Relaxed point defects in Sc2Sn3Cl12 (Pm)

Each is one defect in a periodic cell, named by the atoms that it adds and removes. Nearby atoms may have rearranged, and its site needn't be the most stable one. Unless it was free, the lattice is the bulk crystal's, which may come from another functional.

In in place of one Sn atom (Cl48InSc8Sn11, charge -1), relaxed in r2SCAN+rVV10:
68
Lattice="7.0139 0 11.2849 7.1931 11.685 -0.1503 -7.1931 11.685 0.1503" pbc="T T T"
Sc 3.647 9.87 -0.048
Sc -3.538 13.498 0.106
Sn 0.086 3.657 0.225
Sn 0.082 8.03 0.222
Sn -0.069 15.406 0.318
Sn -0.078 19.652 0.31
Cl 2.461 11.736 1.175
Cl 2.817 3.692 1.329
Cl 2.81 7.994 1.327
Cl -4.732 11.635 1.324
Cl 5.636 13.41 1.312
Cl 2.861 15.542 1.328
Cl 2.855 19.515 1.319
Cl 5.617 10.029 1.359
Cl -1.569 17.537 1.421
Cl -1.583 5.845 1.498
Cl -1.561 9.955 1.457
Cl -1.569 13.336 1.513
Cl 4.303 11.681 4.138
Cl 4.955 8.254 4.224
Cl 4.948 15.126 4.236
Cl 1.424 2.187 4.323
Cl 1.423 9.502 4.323
Cl -2.89 11.691 4.288
Cl 1.453 13.896 4.299
Cl 1.452 21.163 4.298
Cl 0.547 5.843 4.441
Cl -2.248 8.245 4.385
Cl -2.236 15.116 4.376
Cl 0.587 17.527 4.452
Sn 3.563 5.843 5.176
Sn 3.582 17.527 5.263
Sc 3.545 1.831 5.632
Sc 3.546 9.855 5.631
Sc 3.556 13.51 5.631
Sc 3.556 21.548 5.63
Sn 7.115 8.045 5.887
Sn 7.116 15.321 5.9
Sn -0.078 8.052 6.048
Sn -0.077 15.327 6.04
Cl 9.591 11.683 6.763
Cl 2.399 11.689 6.913
Cl 2.768 3.868 6.957
Cl 5.449 5.843 6.956
Cl 2.767 7.818 6.954
Cl 5.506 10.004 7.043
Cl 5.536 13.323 7.01
Cl 2.782 15.518 7
Cl 5.468 17.529 7.042
Cl 2.78 19.539 6.997
Cl -1.658 10.049 7.158
Cl -1.689 13.368 7.196
Cl 11.44 11.723 9.74
Cl 7.451 5.839 9.817
Cl 8.588 9.505 9.797
Cl 8.622 13.959 9.816
Cl 4.827 3.459 9.924
Cl 4.824 8.225 9.921
Cl 4.252 11.649 9.888
Cl 4.909 14.999 9.927
Cl 7.638 17.524 9.929
Cl 4.899 20.057 9.919
Cl 1.431 9.417 9.954
Cl 1.401 13.872 9.954
In 3.357 17.526 10.559
Sn 3.51 5.839 11.04
Sc 10.651 13.554 11.197
Sc 3.453 9.818 11.34

In in place of one Sn atom (Cl48InSc8Sn11, charge +1), loosely relaxed in r2SCAN+rVV10:
68
Lattice="7.0139 0 11.2849 7.1931 11.685 -0.1503 -7.1931 11.685 0.1503" pbc="T T T"
Sc 3.649 9.854 -0.069
Sn -0.001 3.655 0.224
Sn 0.011 8.056 0.247
Sn 0.003 15.311 0.252
Sn 0.025 19.734 0.287
Cl 2.479 11.675 1.199
Cl 2.799 3.84 1.293
Cl 2.839 7.859 1.324
Cl -4.752 11.694 1.309
Cl 5.626 13.359 1.278
Cl 2.822 15.531 1.27
Cl 2.85 19.568 1.316
Cl -1.625 5.866 1.442
Cl 5.602 9.984 1.356
Cl -1.58 10.018 1.481
Cl -1.628 13.405 1.517
Cl -1.62 17.521 1.5
Cl 4.882 15.193 4.019
Cl 4.419 11.698 4.145
Cl 8.382 13.804 4.088
Cl 1.559 13.87 4.23
Cl 4.749 3.459 4.269
Cl 0.561 5.696 4.255
Cl 5.028 8.213 4.339
Cl -3.033 11.721 4.315
Cl -2.243 8.282 4.365
Cl 1.492 9.595 4.366
Cl 1.41 21.04 4.435
Cl 0.572 17.469 4.56
Sn 3.536 17.488 5.214
Sn 3.544 5.949 5.255
Sc 3.61 13.571 5.537
In 7.032 15.423 5.453
Sc 3.32 1.816 5.649
Sc 3.652 9.917 5.68
Sc 3.564 21.525 5.672
Sn -0.073 8.162 5.99
Sn -0.184 15.263 5.992
Sn 7.153 8.035 6.085
Cl 9.504 11.607 6.787
Cl 5.9 13.672 6.802
Cl 5.757 17.191 6.842
Cl 2.12 3.863 6.882
Cl 2.801 15.533 6.939
Cl 2.805 7.945 7.035
Cl 5.662 10.14 7.038
Cl 2.596 11.811 6.953
Cl 2.95 19.452 7.039
Cl 5.197 1.797 7.115
Cl 5.341 5.637 7.057
Cl -1.562 10.097 7.125
Cl 11.436 11.675 9.728
Cl 8.596 9.465 9.815
Cl 8.552 13.848 9.843
Cl 4.772 3.481 9.931
Cl 7.648 5.865 9.902
Cl 4.841 8.265 9.916
Cl 4.287 11.706 9.894
Cl 4.816 15.128 9.918
Cl 4.859 19.931 9.94
Cl 1.386 9.482 9.985
Cl 1.378 13.904 9.954
Cl 7.638 17.532 9.967
Sn 3.451 5.864 11
Sn 3.479 17.54 11.035
Sc 10.64 13.51 11.2
Sc 3.469 9.871 11.356
Sc 3.449 13.528 11.354

In in place of one Sn atom (Cl120InSc20Sn29, atomic moments summing to 0.8 μB), relaxed in r2SCAN+rVV10:
170
Lattice="7.3723 11.685 -11.5855 7.3723 -11.685 -11.5855 -6.9243 0 -17.0025" pbc="T T T"
Cl 5.466 3.477 -35.918
Cl 5.563 -3.433 -35.805
Sc 4.192 -1.805 -34.399
Sc 4.199 1.856 -34.442
Cl 10.155 -0.023 -33.277
Cl 6.261 1.803 -33.099
Cl 3.401 -3.817 -33.028
Cl 6.159 -1.622 -33.001
Cl 3.392 3.838 -33.045
Cl 9.201 -2.21 -30.193
Cl 4.878 0.013 -30.179
Cl 9.187 2.188 -30.183
Cl 5.475 -3.427 -30.107
Cl 5.462 3.439 -30.107
Cl 1.994 -9.479 -30.044
Cl 2 -2.198 -30.05
Cl 1.994 2.207 -30.046
Cl 1.992 9.476 -30.041
Sn 4.109 -5.835 -29.047
Sn 4.103 5.844 -29.043
Sc 4.094 -1.812 -28.696
Sc 4.087 1.827 -28.688
Sn 7.653 -3.63 -28.461
Sn 7.65 3.636 -28.475
Sn 0.453 -8.047 -28.317
Sn 0.455 -3.628 -28.318
Sn 0.447 3.628 -28.312
Sn 0.448 8.045 -28.312
Cl 10.107 -0.009 -27.559
Cl 2.916 0.002 -27.42
Cl 3.289 -7.838 -27.321
Cl 6.016 -5.839 -27.285
Cl 3.301 -3.824 -27.327
Cl 6.052 -1.665 -27.28
Cl 6.05 1.681 -27.279
Cl 3.293 3.839 -27.321
Cl 6.016 5.845 -27.289
Cl 3.29 7.847 -27.313
Cl 11.956 -0.011 -24.599
Cl 4.773 0.002 -24.452
Cl 9.1 2.204 -24.479
Cl 1.862 -9.532 -24.372
Cl 5.32 -8.249 -24.364
Cl 5.375 -3.446 -24.369
Cl 9.078 -2.228 -24.449
Cl 5.374 3.44 -24.382
Cl 5.366 8.249 -24.377
Cl 8.167 -5.87 -24.32
Cl 1.017 -5.821 -24.262
Cl 1.907 -2.201 -24.314
Cl 1.909 2.211 -24.324
Cl 8.193 5.85 -24.343
Cl 1.897 9.462 -24.322
Cl -1.803 -3.44 -24.23
Cl -1.821 3.439 -24.224
Cl 0.995 5.848 -24.179
Sn 3.988 -5.843 -23.317
Sn 4.011 5.841 -23.323
Sc 11.182 -1.832 -23.107
Sc 11.19 1.822 -23.12
Sc 3.919 -9.868 -22.964
Sc 4.003 -1.818 -22.958
Sc 3.999 1.828 -22.965
Sc 3.984 9.858 -22.956
In 0.338 -8.025 -22.797
Sc -3.184 -1.836 -22.806
Sc -3.199 1.821 -22.812
Sn 7.548 -3.655 -22.724
Sn 7.558 3.636 -22.749
Sn 0.371 -3.642 -22.599
Sn 0.364 3.634 -22.589
Sn 0.365 8.057 -22.577
Cl 10.015 0.001 -21.846
Cl 10.394 3.842 -21.767
Cl 10.392 -3.843 -21.735
Cl 13.148 -1.68 -21.704
Cl 2.828 0.004 -21.695
Cl 13.161 1.667 -21.721
Cl 3.029 -7.853 -21.636
Cl 3.207 -3.823 -21.587
Cl 5.974 -1.668 -21.558
Cl 5.961 1.677 -21.555
Cl 3.205 3.837 -21.595
Cl 5.926 5.843 -21.568
Cl 3.203 7.841 -21.59
Cl -1.193 -5.947 -21.491
Cl 5.879 -5.898 -21.542
Cl -3.949 -3.85 -21.431
Cl -1.211 -1.676 -21.406
Cl -1.238 1.671 -21.401
Cl -3.992 3.836 -21.444
Cl -1.268 5.836 -21.4
Cl 11.893 0.009 -18.896
Cl 9.011 2.202 -18.769
Cl 5.278 -8.244 -18.654
Cl 5.295 -3.442 -18.658
Cl 9.016 -2.185 -18.74
Cl 4.682 -0.001 -18.733
Cl 5.283 3.438 -18.662
Cl 5.303 8.241 -18.65
Cl 8.113 -5.841 -18.614
Cl 1.818 -2.206 -18.608
Cl -2.512 0.001 -18.577
Cl 1.812 2.204 -18.605
Cl 8.109 5.837 -18.621
Cl 0.918 -5.829 -18.473
Cl -1.905 -3.437 -18.51
Cl -1.907 3.437 -18.508
Cl 0.916 5.838 -18.466
Sn 3.924 -5.845 -17.602
Sn 3.928 5.841 -17.603
Sc 3.901 -9.864 -17.241
Sc 3.907 -1.826 -17.249
Sc 3.903 1.824 -17.248
Sc 3.915 9.856 -17.242
Sc -3.291 -1.825 -17.094
Sc -3.291 1.826 -17.094
Sn 7.466 -8.054 -17.018
Sn 7.476 -3.628 -17.017
Sn 7.468 3.624 -17.031
Sn 7.481 8.039 -17.007
Sn 0.276 -3.632 -16.873
Sn 0.273 3.631 -16.868
Cl 9.981 0.046 -16.127
Cl 2.732 -0.003 -15.982
Cl 3.111 -7.848 -15.875
Cl 3.115 -3.837 -15.878
Cl 3.112 3.835 -15.878
Cl 3.117 7.846 -15.873
Cl 5.868 -10.016 -15.834
Cl 5.837 -5.841 -15.846
Cl 5.87 -1.672 -15.838
Cl -4.468 0.001 -15.83
Cl 5.863 1.672 -15.837
Cl 5.84 5.833 -15.847
Cl 5.878 10.007 -15.832
Cl -1.331 -1.672 -15.683
Cl -1.336 1.677 -15.675
Cl 5.196 -8.248 -12.951
Cl 4.584 0 -13.011
Cl 8.024 -5.837 -12.912
Cl 5.194 -3.435 -12.948
Cl 1.723 -2.209 -12.89
Cl -2.634 0.004 -12.855
Cl 1.709 2.195 -12.889
Cl 5.182 3.437 -12.941
Cl 8.015 5.836 -12.905
Cl 5.185 8.239 -12.941
Sn 3.831 -5.84 -11.908
Sn 3.821 5.835 -11.884
Sc 3.812 -1.827 -11.527
Sc 3.802 1.823 -11.527
Sn 0.176 -3.63 -11.155
Sn 0.148 3.607 -11.152
Cl 2.634 -0.005 -10.257
Cl 3.02 -3.844 -10.165
Cl 3 3.835 -10.163
Cl 5.742 -5.835 -10.148
Cl 5.775 -1.677 -10.119
Cl 5.764 1.674 -10.116
Cl 5.736 5.833 -10.135
Cl -1.423 -1.665 -9.967
Cl -1.507 1.696 -9.946
Cl 4.502 -0.006 -7.292
Cl 1.653 -2.228 -7.161
Cl 1.633 2.201 -7.167
Cl -2.691 -0.002 -7.141
Sn 3.75 -5.858 -6.193
Sn 3.754 5.846 -6.162
Cl 2.559 -0.01 -4.541
